Relaxed structures from a DFT study of a C vacancy near the interface of SiO2 on 4H-SiC(11-20)

They can include metastable forms and reference structures, such as a clean host or a free molecule. Learned potentials proposed many of the starting structures, and made any amorphous part.

A periodic cell (C79H4O57Si106, charge +2), relaxed in HSE06:
246
Lattice="10.6618 0 0 0 10.0772 0 0.455 0.5969 26.1351" pbc="T T T"
C 8.107 2.114 0.54
Si 2.81 0.161 0.604
C 2.834 2.073 0.582
C 6.412 9.517 0.615
Si 8.114 0.22 0.713
Si 1.039 2.637 0.742
Si 4.577 5.184 0.719
C 4.552 7.074 0.663
Si 6.345 7.615 0.664
Si 6.332 2.728 0.765
C 0.936 4.531 0.785
C 6.34 4.597 0.825
Si 9.921 5.348 0.787
C 10.056 7.217 0.75
C 1.097 9.507 0.752
Si 1.174 7.662 0.883
Si 0.082 0.217 2.131
Si 9.005 2.732 2.14
Si 5.461 0.154 2.159
Si 3.703 2.668 2.166
C 3.686 4.55 2.246
C 7.277 7.109 2.228
Si 3.738 7.7 2.247
Si 9.047 7.763 2.224
C 3.661 9.605 2.191
C 5.459 2.037 2.259
C 0.13 2.057 2.263
C 9.031 4.62 2.275
Si 1.916 5.141 2.284
Si 7.248 5.223 2.311
C 9.028 9.652 2.252
C 1.992 7.038 2.373
Si 2.904 0.203 3.738
C 2.787 2.053 3.738
C 8.131 2.09 3.721
C 6.355 9.615 3.723
Si 8.119 0.205 3.763
Si 1.013 2.679 3.796
Si 6.344 2.686 3.783
C 1.019 4.559 3.821
C 6.351 4.573 3.816
Si 4.583 5.195 3.785
Si 9.905 5.192 3.812
C 4.617 7.097 3.775
C 9.914 7.129 3.787
Si 1.04 7.541 3.837
Si 6.387 7.728 3.768
Si 5.472 0.174 5.284
C 0.128 2.057 5.321
C 5.46 2.06 5.313
Si 3.689 2.685 5.311
Si 8.996 2.699 5.295
C 3.689 4.573 5.316
C 9.02 4.583 5.333
Si 7.238 5.207 5.344
C 7.257 7.104 5.309
Si 3.717 7.712 5.311
Si 9.02 7.723 5.338
C 3.665 9.604 5.286
C 9.014 9.617 5.288
Si 10.722 0.215 5.433
Si 1.919 5.179 5.354
C 1.929 7.106 5.36
C 2.795 2.062 6.833
C 8.124 2.068 6.833
C 4.585 7.1 6.839
C 1.028 9.606 6.837
C 6.344 9.613 6.822
Si 2.803 0.176 6.851
Si 8.114 0.181 6.862
Si 1.026 2.691 6.886
Si 6.344 2.689 6.865
C 1.022 4.576 6.872
C 6.354 4.577 6.865
Si 4.582 5.204 6.867
Si 9.907 5.207 6.876
C 9.915 7.105 6.854
Si 1.022 7.715 6.892
Si 6.361 7.723 6.852
C 5.458 2.063 8.39
C 10.786 2.066 8.401
Si 3.684 2.688 8.39
Si 9.009 2.694 8.396
C 3.69 4.575 8.389
C 9.02 4.579 8.391
Si 1.918 5.206 8.42
Si 7.244 5.209 8.408
C 1.921 7.103 8.397
C 7.25 7.104 8.377
Si 3.697 7.723 8.385
Si 9.021 7.727 8.402
C 3.683 9.612 8.368
C 9.01 9.619 8.374
Si 5.458 10.249 8.387
Si 10.778 10.257 8.415
C 2.785 2.059 9.899
C 8.117 2.066 9.919
Si 6.343 2.689 9.947
C 1.028 4.578 9.941
C 6.359 4.577 9.932
Si 4.585 5.205 9.937
Si 9.916 5.21 9.934
C 4.591 7.098 9.895
C 9.922 7.105 9.917
Si 1.03 7.728 9.942
Si 6.365 7.728 9.923
C 1.014 9.62 9.922
C 6.343 9.618 9.911
Si 2.791 10.245 9.925
Si 8.117 10.25 9.929
Si 1.014 2.692 9.963
Si 3.668 2.682 11.441
C 7.28 7.106 11.437
Si 3.703 7.714 11.434
C 3.676 9.604 11.448
C 9.005 9.623 11.447
C 5.443 2.068 11.475
C 10.77 2.082 11.506
Si 9 2.694 11.469
C 3.695 4.564 11.458
C 9.032 4.58 11.452
Si 1.93 5.211 11.486
Si 7.256 5.21 11.472
C 1.929 7.105 11.456
Si 9.049 7.736 11.466
Si 5.439 10.254 11.459
Si 10.778 10.261 11.48
C 2.732 2.037 12.907
C 4.65 7.037 12.893
C 8.082 2.049 12.988
Si 6.329 2.689 13.04
C 1.079 4.624 13.045
C 6.377 4.572 13.014
Si 4.597 5.161 13.011
Si 9.949 5.234 12.974
C 9.954 7.116 12.996
Si 1.072 7.746 13.016
Si 6.382 7.742 12.956
C 0.997 9.622 12.999
C 6.302 9.632 12.98
Si 2.763 10.235 12.99
Si 8.08 10.23 12.988
Si 1.015 2.727 13.067
Si 3.567 2.598 14.435
Si 8.976 2.735 14.441
Si 3.858 7.687 14.395
C 9.034 4.614 14.472
Si 7.284 5.305 14.497
C 2.076 7.211 14.526
C 7.26 7.164 14.496
Si 9.019 7.704 14.526
C 3.712 9.528 14.481
C 8.985 9.56 14.459
Si 10.693 10.222 14.508
C 5.355 2.046 14.561
C 10.721 2.042 14.587
C 3.722 4.5 14.584
Si 1.993 5.332 14.6
Si 5.441 10.226 14.577
H 8.492 9.938 15.363
H 2.867 2.081 15.626
O 4.758 7.27 15.723
O 0.958 5.063 15.817
O 9.7 6.925 15.841
O 0.559 9.464 15.849
O 3.056 9.483 15.785
O 6.199 9.47 15.82
O 5.469 2.694 15.853
O 6.426 5.011 15.851
Si 10.015 5.318 15.911
O 8.457 2.342 15.958
O 0.335 2.442 15.969
Si 4.986 4.282 15.989
Si 6.291 7.826 15.972
Si 1.784 8.413 15.96
Si 9.689 2.812 16.934
O 9.601 4.429 17.208
O 1.666 7.621 17.347
O 4.354 4.598 17.424
O 6.93 7.499 17.426
O 9.702 2.075 18.333
Si 1.719 7.79 18.95
Si 7.151 8.129 18.915
Si 4.542 4.264 18.984
O 8.594 8.874 18.977
O 3.297 8.013 19.239
O 5.839 9.053 19.15
O 4.042 2.777 19.273
O 0.618 8.912 19.349
O 6.1 4.348 19.377
O 3.672 10.411 19.634
O 1.377 6.472 19.835
Si 9.316 2.118 19.895
O 3.699 5.273 19.891
Si 4.391 9.015 19.858
Si 9.826 9.214 19.991
O 7.767 2.471 20.118
O 7.189 7.091 20.148
Si 3.306 1.743 20.235
O 1.725 2.034 20.246
O 9.677 0.666 20.452
Si 6.882 3.705 20.634
O 10.16 3.2 20.742
Si 2.439 5.704 20.792
Si 0.985 2.996 21.303
O 7.742 4.871 21.331
O 1.709 4.427 21.445
O 9.723 8.423 21.393
O 4.593 8.65 21.422
Si 7.174 6.353 21.578
O 3.73 1.791 21.796
O 5.848 3.229 21.764
O 3.018 6.607 22.015
O 5.661 6.359 22.17
Si 4.407 7.36 22.367
Si 5.011 2.208 22.652
O 8.106 7.002 22.738
O 1.015 2.304 22.789
Si 8.987 8.347 22.809
O 5.894 0.921 23.018
O 7.999 9.569 23.176
Si 7.19 0.657 23.927
O 4.402 7.871 23.91
O 8.089 2.008 23.968
O 4.543 2.901 24.034
O 10.13 8.267 23.975
O 10.048 3.772 24.084
Si 0.862 3.124 24.157
O 2.217 4.018 24.381
O 7.593 4.546 24.462
Si 8.649 3.297 24.748
Si 3.651 3.665 25.105
Si 3.968 8.336 25.366
Si 10.3 8.959 25.402
O 6.493 10.479 25.41
Si 7.771 5.789 25.507
O 7.452 7.409 25.484
O 3.878 9.974 25.494
O 0.767 2.437 25.641
O 4.319 5.086 25.55
O 0.973 9.934 25.561
O 9.166 10.101 25.565
H 6.017 2.881 25.739
O 9.377 5.649 25.698
O 2.482 7.733 25.724
H 1.914 5.521 26.045

A periodic cell (C79H4O57Si106, charge +1, net moment 1 μB), relaxed in HSE06:
246
Lattice="10.6618 0 0 0 10.0772 0 0.455 0.5969 26.1351" pbc="T T T"
C 8.117 2.134 0.537
Si 2.825 0.18 0.585
C 2.842 2.103 0.574
C 6.448 9.536 0.626
Si 8.157 0.235 0.733
Si 1.047 2.685 0.746
Si 4.582 5.211 0.73
C 4.561 7.097 0.674
Si 6.357 7.637 0.678
C 1.103 9.544 0.694
Si 6.341 2.745 0.769
C 0.952 4.578 0.79
C 6.345 4.615 0.833
Si 9.932 5.38 0.797
C 10.067 7.248 0.754
Si 1.182 7.706 0.912
Si 0.189 0.259 2.13
Si 9.019 2.752 2.135
Si 5.473 0.167 2.159
C 0.132 2.108 2.24
Si 3.706 2.693 2.167
C 3.683 4.581 2.249
C 7.289 7.127 2.234
Si 9.068 7.789 2.242
C 3.687 9.627 2.165
C 5.466 2.053 2.255
C 9.036 4.64 2.278
Si 1.911 5.195 2.312
Si 7.258 5.241 2.319
Si 3.732 7.729 2.26
C 9.089 9.678 2.266
C 1.972 7.107 2.43
Si 2.812 0.216 3.665
C 2.793 2.076 3.725
C 8.139 2.092 3.716
C 6.366 9.622 3.721
Si 8.142 0.205 3.763
Si 1.015 2.687 3.786
Si 6.353 2.689 3.781
C 1.019 4.567 3.832
C 6.354 4.577 3.817
Si 4.585 5.206 3.79
Si 9.912 5.206 3.819
C 4.618 7.107 3.781
C 9.906 7.122 3.802
Si 6.389 7.735 3.773
Si 1.01 7.678 3.932
C 3.627 9.61 5.246
Si 5.45 0.169 5.266
C 0.145 1.997 5.298
C 5.461 2.056 5.308
Si 3.688 2.68 5.298
Si 9.018 2.672 5.289
C 3.691 4.568 5.318
C 9.026 4.564 5.336
Si 7.243 5.197 5.345
C 7.25 7.093 5.318
Si 3.701 7.716 5.311
Si 9.01 7.716 5.339
C 9 9.604 5.303
Si 1.918 5.178 5.361
C 1.934 7.075 5.396
Si 0.108 10.17 5.381
Si 2.793 0.16 6.837
C 2.797 2.049 6.827
C 8.126 2.056 6.831
C 4.581 7.097 6.841
C 6.329 9.607 6.817
Si 8.111 0.167 6.852
Si 1.021 2.657 6.865
Si 6.346 2.678 6.857
C 1.019 4.548 6.875
C 6.352 4.566 6.867
Si 4.579 5.198 6.861
Si 9.909 5.192 6.873
C 9.914 7.091 6.861
Si 1.028 7.7 6.909
Si 6.353 7.717 6.85
C 1.026 9.588 6.88
C 10.783 2.049 8.399
C 5.457 2.052 8.388
Si 3.681 2.674 8.379
Si 9.008 2.679 8.389
C 3.689 4.562 8.389
C 9.017 4.566 8.394
Si 1.914 5.185 8.417
Si 7.243 5.198 8.403
C 1.919 7.08 8.417
C 7.245 7.093 8.379
Si 3.692 7.711 8.383
Si 9.018 7.715 8.399
C 3.678 9.6 8.365
C 9.002 9.605 8.378
Si 5.452 10.236 8.378
Si 10.776 10.238 8.413
C 2.782 2.046 9.896
C 8.114 2.054 9.919
Si 6.34 2.677 9.939
C 1.024 4.562 9.945
C 6.356 4.565 9.932
Si 4.582 5.193 9.931
Si 9.912 5.196 9.929
C 4.588 7.086 9.898
C 9.918 7.092 9.921
Si 1.027 7.715 9.947
Si 6.361 7.716 9.919
C 1.006 9.607 9.934
C 6.339 9.606 9.91
Si 2.784 10.232 9.916
Si 8.113 10.237 9.923
Si 1.009 2.676 9.954
Si 3.663 2.669 11.434
C 7.276 7.094 11.439
Si 3.699 7.702 11.431
C 3.672 9.592 11.446
C 9 9.611 11.449
C 5.439 2.056 11.473
C 10.766 2.068 11.506
Si 8.996 2.68 11.463
C 3.692 4.551 11.458
C 9.029 4.568 11.453
Si 1.926 5.198 11.483
Si 7.252 5.197 11.467
C 1.926 7.092 11.463
Si 9.045 7.724 11.463
Si 5.435 10.242 11.452
Si 10.774 10.248 11.479
C 2.727 2.025 12.905
C 4.646 7.026 12.895
C 8.078 2.038 12.989
Si 6.324 2.678 13.034
C 1.075 4.612 13.047
C 6.373 4.561 13.014
Si 4.593 5.149 13.005
Si 9.945 5.222 12.97
C 9.95 7.104 12.998
Si 1.069 7.734 13.016
Si 6.378 7.731 12.953
C 0.993 9.61 13.005
C 6.298 9.621 12.979
Si 2.759 10.223 12.985
Si 8.076 10.218 12.984
Si 1.01 2.714 13.061
Si 3.563 2.587 14.429
Si 8.971 2.723 14.438
Si 3.854 7.676 14.394
C 9.03 4.603 14.472
Si 7.28 5.294 14.493
C 2.072 7.2 14.53
C 7.256 7.154 14.496
Si 9.015 7.693 14.523
C 3.708 9.518 14.478
C 8.981 9.549 14.46
Si 10.689 10.211 14.507
C 5.35 2.035 14.558
C 10.716 2.031 14.585
C 3.718 4.489 14.582
Si 1.988 5.32 14.597
Si 5.437 10.216 14.571
H 8.488 9.927 15.363
H 2.867 2.073 15.624
O 4.755 7.263 15.726
O 0.955 5.055 15.818
O 9.694 6.915 15.842
O 3.05 9.476 15.782
O 6.195 9.462 15.819
O 5.468 2.684 15.851
O 6.423 5.001 15.85
Si 10.011 5.309 15.908
O 0.554 9.457 15.853
O 8.455 2.332 15.959
O 0.332 2.434 15.967
Si 4.983 4.271 15.983
Si 6.288 7.819 15.968
Si 1.78 8.406 15.957
Si 9.688 2.804 16.931
O 9.598 4.421 17.207
O 4.353 4.591 17.419
O 6.929 7.497 17.425
O 1.662 7.622 17.35
O 9.704 2.071 18.332
Si 7.15 8.127 18.914
Si 4.543 4.285 18.985
Si 1.712 7.806 18.95
O 8.589 8.879 18.978
O 5.838 9.05 19.149
O 3.284 8.049 19.241
O 4.015 2.815 19.302
O 0.607 8.925 19.346
O 6.103 4.354 19.369
O 3.711 10.441 19.634
O 1.377 6.487 19.835
Si 9.32 2.127 19.895
O 3.717 5.325 19.872
Si 4.394 9.029 19.865
Si 9.817 9.222 19.996
O 7.773 2.489 20.113
O 7.188 7.089 20.144
Si 3.311 1.754 20.257
O 1.724 2.009 20.265
O 9.668 0.674 20.455
Si 6.882 3.716 20.635
O 10.172 3.21 20.73
Si 2.45 5.72 20.783
Si 0.993 3 21.305
O 7.738 4.882 21.334
O 1.736 4.424 21.408
O 9.719 8.43 21.395
O 4.591 8.66 21.426
Si 7.169 6.365 21.584
O 5.839 3.237 21.749
O 3.736 1.793 21.814
O 3.015 6.62 22.012
O 5.654 6.37 22.166
Si 4.403 7.372 22.38
Si 5.018 2.225 22.668
O 8.095 7.026 22.734
O 1.02 2.334 22.795
Si 8.985 8.366 22.818
O 5.912 0.948 23.033
O 8.008 9.597 23.171
Si 7.214 0.687 23.943
O 4.394 7.876 23.918
O 8.108 2.041 23.955
O 4.55 2.941 24.032
O 10.126 8.275 23.976
O 10.055 3.807 24.073
Si 0.871 3.166 24.161
O 2.231 4.057 24.365
O 7.605 4.574 24.466
Si 8.664 3.324 24.758
Si 3.657 3.7 25.112
Si 3.976 8.355 25.382
Si 10.322 8.985 25.399
O 6.527 10.507 25.421
O 4.331 5.119 25.549
Si 7.779 5.81 25.523
O 7.455 7.429 25.489
O 1.004 9.944 25.493
O 3.902 9.995 25.469
O 0.779 2.484 25.637
O 9.194 10.134 25.561
H 6.025 2.909 25.739
O 9.386 5.674 25.705
O 2.498 7.752 25.76
H 1.935 5.58 26.06

A periodic cell (C79H4O57Si106), relaxed in HSE06:
246
Lattice="10.6618 0 0 0 10.0772 0 0.455 0.5969 26.1351" pbc="T T T"
C 8.15 2.093 0.569
C 4.633 6.981 0.619
Si 1.149 7.468 0.616
Si 6.416 7.571 0.644
C 6.574 9.463 0.573
Si 8.258 0.198 0.73
C 2.772 1.895 0.698
Si 4.611 5.087 0.723
Si 0.984 2.475 0.824
Si 6.372 2.68 0.792
C 0.906 4.377 0.781
C 6.377 4.544 0.832
Si 9.905 5.229 0.829
C 10.01 7.072 0.767
Si 2.76 10.04 0.967
Si 5.632 0.109 2.142
C 2.05 6.943 2.144
Si 3.713 2.592 2.214
Si 9.005 2.722 2.203
C 3.715 4.475 2.241
Si 1.944 5.078 2.213
C 7.29 7.087 2.234
Si 3.811 7.635 2.196
Si 9.069 7.748 2.244
C 3.974 9.525 2.223
C 5.499 1.995 2.268
C 9.019 4.596 2.324
Si 7.256 5.206 2.328
C 9.03 9.636 2.307
C 0.079 2.059 2.364
C 1.509 9.489 2.616
Si 10.653 0.284 2.875
Si 1.144 7.748 3.537
Si 2.931 0.136 3.629
Si 8.093 0.177 3.822
C 2.796 2.031 3.765
C 8.123 2.074 3.765
Si 1.023 2.724 3.834
Si 6.351 2.673 3.798
C 1.046 4.597 3.793
C 6.354 4.559 3.824
Si 4.585 5.168 3.783
Si 9.94 5.25 3.811
C 4.628 7.056 3.762
C 9.983 7.177 3.766
Si 6.389 7.72 3.763
C 6.377 9.6 3.765
C 1.919 7.188 5.216
Si 5.443 0.18 5.281
Si 10.64 0.299 5.294
C 5.45 2.072 5.324
Si 3.675 2.695 5.301
Si 8.995 2.75 5.315
C 3.678 4.589 5.314
C 9.019 4.633 5.329
Si 7.241 5.233 5.335
Si 1.919 5.266 5.297
C 7.267 7.121 5.303
Si 3.707 7.737 5.268
Si 9.04 7.77 5.31
C 3.658 9.62 5.262
C 0.101 2.172 5.375
C 8.927 9.646 5.375
Si 2.767 0.204 6.797
C 2.777 2.097 6.833
C 8.104 2.104 6.849
C 1.03 4.647 6.849
Si 4.572 5.233 6.843
C 4.577 7.126 6.816
C 9.917 7.147 6.838
Si 1.021 7.784 6.78
Si 6.353 7.755 6.829
C 6.302 9.642 6.842
C 0.988 9.67 6.768
Si 8.068 0.206 6.873
Si 6.332 2.717 6.858
Si 1.011 2.758 6.878
C 6.345 4.605 6.861
Si 9.911 5.257 6.856
C 1.908 7.159 8.339
Si 3.684 7.766 8.345
Si 5.424 0.203 8.372
Si 10.771 0.219 8.35
C 5.44 2.098 8.392
C 10.776 2.114 8.402
Si 3.666 2.722 8.37
Si 9 2.732 8.383
C 3.68 4.613 8.379
C 9.016 4.619 8.381
Si 7.239 5.245 8.386
Si 1.912 5.264 8.381
C 7.245 7.139 8.364
Si 9.02 7.771 8.37
C 3.651 9.653 8.35
C 8.995 9.66 8.381
C 2.773 2.097 9.895
C 8.106 2.105 9.919
Si 1.002 2.733 9.943
Si 6.33 2.725 9.93
C 1.023 4.623 9.921
C 6.351 4.614 9.922
Si 4.576 5.243 9.911
Si 9.91 5.251 9.909
C 4.58 7.138 9.874
C 9.915 7.145 9.9
Si 1.022 7.774 9.89
Si 6.356 7.766 9.896
C 0.994 9.664 9.896
C 6.328 9.656 9.905
Si 2.771 10.282 9.895
Si 8.106 10.287 9.913
Si 3.656 2.719 11.423
C 3.687 4.602 11.447
C 9.026 4.62 11.44
Si 7.249 5.247 11.45
C 1.92 7.146 11.425
C 7.272 7.144 11.423
Si 3.695 7.753 11.404
Si 9.043 7.775 11.439
C 3.663 9.643 11.433
C 8.994 9.662 11.441
Si 5.428 10.29 11.44
Si 10.768 10.299 11.449
C 5.432 2.105 11.47
C 10.761 2.122 11.501
Si 8.991 2.732 11.453
Si 1.922 5.252 11.456
C 2.723 2.074 12.901
C 4.642 7.075 12.875
Si 6.376 7.779 12.933
C 8.074 2.087 12.984
Si 6.319 2.725 13.024
C 6.37 4.609 13.003
C 1.073 4.662 13.029
Si 4.59 5.198 12.99
Si 9.942 5.271 12.951
C 9.947 7.153 12.98
Si 1.066 7.784 12.983
C 0.987 9.66 12.983
C 6.293 9.669 12.97
Si 2.754 10.271 12.97
Si 8.072 10.267 12.972
Si 1.006 2.763 13.052
Si 3.56 2.635 14.421
Si 8.968 2.771 14.431
Si 3.853 7.722 14.373
C 8.978 9.596 14.45
C 9.027 4.651 14.458
Si 7.276 5.341 14.478
C 2.07 7.245 14.504
C 7.254 7.201 14.48
Si 9.014 7.741 14.503
C 3.703 9.563 14.467
Si 10.688 10.254 14.492
C 5.347 2.081 14.55
C 10.712 2.077 14.586
C 3.718 4.538 14.579
Si 1.986 5.367 14.575
Si 5.433 10.261 14.559
H 8.487 9.97 15.355
H 2.868 2.124 15.621
O 4.754 7.308 15.71
O 5.47 2.728 15.846
O 6.423 5.049 15.839
O 0.953 5.099 15.799
O 9.694 6.963 15.825
O 0.553 9.492 15.837
O 3.048 9.514 15.775
O 6.189 9.507 15.811
Si 10.01 5.356 15.888
Si 1.778 8.439 15.939
O 8.445 2.388 15.955
O 0.322 2.471 15.976
Si 4.985 4.314 15.98
Si 6.288 7.863 15.952
Si 9.675 2.857 16.932
O 9.598 4.477 17.195
O 1.67 7.636 17.327
O 4.383 4.614 17.437
O 6.937 7.537 17.408
O 9.663 2.141 18.343
Si 1.75 7.775 18.932
Si 7.168 8.137 18.908
Si 4.562 4.244 18.991
O 8.621 8.863 18.994
O 5.863 9.075 19.148
O 4.056 2.753 19.25
O 3.335 7.992 19.195
O 0.649 8.895 19.346
O 6.115 4.302 19.405
O 3.647 10.395 19.592
O 1.421 6.458 19.826
Si 4.401 9.016 19.831
Si 9.327 2.132 19.919
O 3.72 5.239 19.916
Si 9.862 9.207 20.001
O 7.191 7.076 20.12
Si 3.322 1.727 20.226
O 7.778 2.452 20.201
O 1.749 2.052 20.256
O 9.722 0.669 20.42
Si 6.878 3.689 20.695
O 10.185 3.199 20.768
Si 2.465 5.693 20.814
Si 1.008 2.985 21.345
O 7.741 4.876 21.341
O 9.788 8.437 21.411
O 4.59 8.665 21.393
O 1.725 4.425 21.476
Si 7.192 6.368 21.574
O 3.779 1.738 21.772
O 5.834 3.241 21.827
O 3.046 6.621 22.015
O 5.682 6.397 22.164
Si 4.427 7.396 22.375
Si 5.033 2.147 22.682
O 8.149 7.015 22.699
O 1.041 2.237 22.794
Si 9.051 8.342 22.836
O 5.964 0.874 22.965
O 8.076 9.57 23.184
Si 7.231 0.637 23.932
O 4.455 7.967 23.887
O 8.107 1.993 23.993
O 10.175 8.235 24.001
O 4.536 2.709 24.101
O 10.103 3.672 24.116
Si 0.89 2.98 24.221
O 2.257 3.846 24.427
O 7.625 4.505 24.447
Si 8.687 3.268 24.803
Si 3.654 3.46 25.208
Si 3.97 8.207 25.397
O 6.532 10.399 25.387
Si 7.806 5.724 25.524
O 7.541 7.348 25.471
Si 10.359 8.878 25.47
O 4.353 4.883 25.603
O 2.558 7.391 25.583
O 9.419 10.183 25.559
O 0.787 2.242 25.674
O 9.403 5.507 25.706
H 6.07 2.824 25.757
O 3.646 9.785 25.752
O 1.179 9.449 25.891
H 1.852 5.336 26.011

A periodic cell (C79H4O57Si106, charge -1, net moment 1 μB), relaxed in HSE06:
246
Lattice="10.6618 0 0 0 10.0772 0 0.455 0.5969 26.1351" pbc="T T T"
C 2.839 2.045 0.632
C 8.137 2.119 0.564
C 6.516 9.505 0.615
Si 8.217 0.207 0.717
C 4.646 7.045 0.667
Si 6.418 7.609 0.697
Si 1.129 7.869 0.712
Si 2.819 0.139 0.781
Si 1.026 2.586 0.808
Si 6.361 2.714 0.811
C 0.946 4.484 0.795
Si 4.614 5.159 0.751
Si 9.96 5.355 0.84
C 10.028 7.203 0.784
C 6.381 4.581 0.863
C 1.249 9.59 1.486
Si 5.542 0.127 2.183
Si 3.703 2.614 2.224
Si 9.026 2.77 2.182
Si 3.765 7.667 2.225
C 3.831 9.56 2.222
C 5.487 2.017 2.288
C 0.099 2.123 2.32
C 3.711 4.51 2.267
C 9.056 4.654 2.327
Si 1.945 5.181 2.26
Si 7.284 5.238 2.35
C 2.024 7.032 2.272
C 7.32 7.116 2.272
Si 9.105 7.798 2.266
C 9.009 9.679 2.285
Si 0.052 0.287 2.607
Si 2.829 9.999 3.744
Si 8.11 0.202 3.793
C 2.752 1.934 3.758
C 8.141 2.101 3.753
Si 1.024 2.716 3.819
Si 6.364 2.684 3.805
C 1.07 4.59 3.826
C 6.373 4.571 3.841
Si 4.599 5.18 3.795
Si 9.985 5.279 3.827
C 4.644 7.075 3.79
C 10.051 7.23 3.809
Si 6.405 7.729 3.784
Si 1.295 7.776 3.782
C 6.378 9.61 3.766
Si 10.721 0.261 5.169
Si 5.487 0.162 5.301
C 5.471 2.051 5.331
Si 3.68 2.631 5.289
Si 9.023 2.74 5.304
C 3.711 4.534 5.324
C 9.049 4.628 5.339
Si 1.955 5.202 5.343
Si 7.271 5.227 5.345
C 7.3 7.117 5.322
Si 3.759 7.701 5.332
Si 9.076 7.772 5.32
C 3.746 9.582 5.337
C 8.984 9.651 5.333
C 0.121 2.133 5.355
C 1.998 7.076 5.371
C 1.023 9.636 6.744
Si 2.806 0.163 6.815
C 2.799 2.055 6.844
C 8.133 2.088 6.847
Si 1.06 7.744 6.832
Si 6.398 7.733 6.849
Si 8.13 0.192 6.854
Si 1.028 2.706 6.871
Si 6.358 2.693 6.857
C 1.048 4.589 6.88
C 6.38 4.579 6.875
Si 4.605 5.19 6.853
Si 9.939 5.232 6.866
C 4.635 7.082 6.86
C 9.948 7.125 6.861
C 6.368 9.621 6.855
Si 10.805 10.261 8.331
C 5.467 2.07 8.398
C 10.798 2.075 8.405
Si 3.69 2.688 8.37
Si 9.026 2.704 8.382
C 3.706 4.577 8.393
C 9.043 4.592 8.396
Si 1.936 5.224 8.396
Si 7.268 5.217 8.396
C 1.941 7.122 8.388
C 7.282 7.111 8.388
Si 3.719 7.728 8.366
Si 9.053 7.744 8.383
C 3.69 9.616 8.372
C 9.032 9.633 8.38
Si 5.465 10.251 8.373
C 2.796 2.064 9.902
C 8.13 2.077 9.923
Si 1.024 2.698 9.941
Si 6.354 2.696 9.932
C 1.046 4.588 9.939
C 6.375 4.585 9.935
Si 4.6 5.211 9.919
Si 9.935 5.221 9.918
C 4.61 7.105 9.897
C 9.944 7.116 9.92
Si 1.051 7.743 9.913
Si 6.384 7.737 9.907
C 1.023 9.633 9.896
C 6.358 9.627 9.915
Si 2.8 10.249 9.901
Si 8.137 10.259 9.908
Si 3.677 2.689 11.424
C 1.943 7.116 11.449
C 7.296 7.114 11.438
Si 3.718 7.723 11.415
Si 9.065 7.746 11.448
C 3.687 9.613 11.445
C 9.017 9.633 11.445
Si 5.452 10.261 11.442
Si 10.791 10.269 11.444
C 5.453 2.076 11.477
C 10.781 2.091 11.504
Si 9.012 2.702 11.455
C 3.708 4.572 11.456
C 9.047 4.59 11.451
Si 1.942 5.221 11.466
Si 7.27 5.218 11.458
C 2.74 2.045 12.903
C 4.662 7.046 12.887
Si 6.394 7.75 12.939
C 8.092 2.058 12.99
Si 6.337 2.697 13.028
C 1.09 4.633 13.04
C 6.388 4.581 13.013
Si 4.608 5.169 12.994
Si 9.959 5.242 12.96
C 9.965 7.124 12.994
Si 1.083 7.755 12.993
C 1.006 9.632 12.984
C 6.313 9.641 12.976
Si 2.772 10.243 12.972
Si 8.092 10.238 12.972
Si 1.024 2.734 13.05
Si 3.575 2.608 14.421
Si 8.985 2.743 14.435
Si 3.863 7.696 14.376
C 9.042 4.623 14.469
Si 7.288 5.313 14.488
C 2.083 7.22 14.516
C 7.268 7.172 14.489
Si 9.029 7.713 14.512
C 3.718 9.537 14.471
C 8.995 9.569 14.452
Si 10.704 10.23 14.485
C 5.362 2.056 14.555
C 10.73 2.051 14.583
C 3.731 4.51 14.578
Si 2 5.34 14.581
Si 5.448 10.236 14.558
H 8.505 9.947 15.356
H 2.886 2.098 15.622
O 4.758 7.281 15.712
O 6.429 5.022 15.849
O 0.968 5.076 15.809
O 9.704 6.935 15.838
O 0.57 9.479 15.834
O 3.065 9.489 15.782
O 6.201 9.481 15.812
O 5.48 2.704 15.852
Si 10.025 5.329 15.897
Si 6.29 7.837 15.946
Si 1.79 8.421 15.943
O 0.348 2.445 15.972
O 8.472 2.355 15.963
Si 4.988 4.29 15.981
Si 9.706 2.824 16.934
O 9.62 4.443 17.203
O 1.65 7.634 17.335
O 4.344 4.6 17.416
O 6.91 7.504 17.405
O 9.717 2.104 18.343
Si 1.676 7.783 18.941
Si 7.092 8.119 18.902
Si 4.502 4.267 18.983
O 8.534 8.86 18.992
O 5.786 9.053 19.126
O 3.242 8.041 19.243
O 3.943 2.803 19.274
O 0.551 8.878 19.342
O 6.063 4.293 19.361
O 3.664 10.433 19.634
O 1.35 6.447 19.802
Si 9.314 2.116 19.907
O 3.687 5.308 19.882
Si 4.352 9.022 19.867
Si 9.768 9.186 20.01
O 7.762 2.469 20.103
O 7.078 7.042 20.088
Si 3.271 1.747 20.266
O 1.684 1.998 20.284
O 9.65 0.65 20.434
Si 6.849 3.678 20.636
O 10.145 3.183 20.779
Si 2.414 5.708 20.791
O 7.679 4.875 21.307
Si 0.971 2.977 21.355
O 1.709 4.409 21.418
O 9.652 8.391 21.397
O 4.561 8.651 21.419
Si 7.048 6.337 21.543
O 3.716 1.791 21.811
O 5.817 3.196 21.75
O 2.94 6.651 22.001
O 5.53 6.312 22.105
Si 4.342 7.377 22.399
Si 4.995 2.196 22.694
O 7.918 7.053 22.676
O 1.027 2.284 22.818
Si 8.879 8.33 22.814
O 5.885 0.914 23.028
O 7.99 9.627 23.134
O 4.404 7.911 23.913
Si 7.186 0.677 23.958
O 8.058 2.04 23.988
O 9.934 8.092 23.988
O 4.548 2.894 24.059
O 10.078 3.714 24.115
Si 0.887 3.064 24.23
O 2.244 3.96 24.399
O 7.637 4.564 24.475
Si 8.668 3.298 24.813
Si 3.662 3.626 25.182
Si 3.99 8.3 25.433
Si 10.287 8.847 25.372
O 1.115 9.39 25.384
O 6.507 10.427 25.413
O 7.524 7.39 25.51
O 9.317 10.157 25.535
O 4.362 5.044 25.574
Si 7.823 5.773 25.567
O 3.785 9.931 25.617
O 0.81 2.338 25.677
O 9.423 5.588 25.745
H 6.047 2.882 25.775
O 2.602 7.581 25.815
H 1.911 5.498 26.061
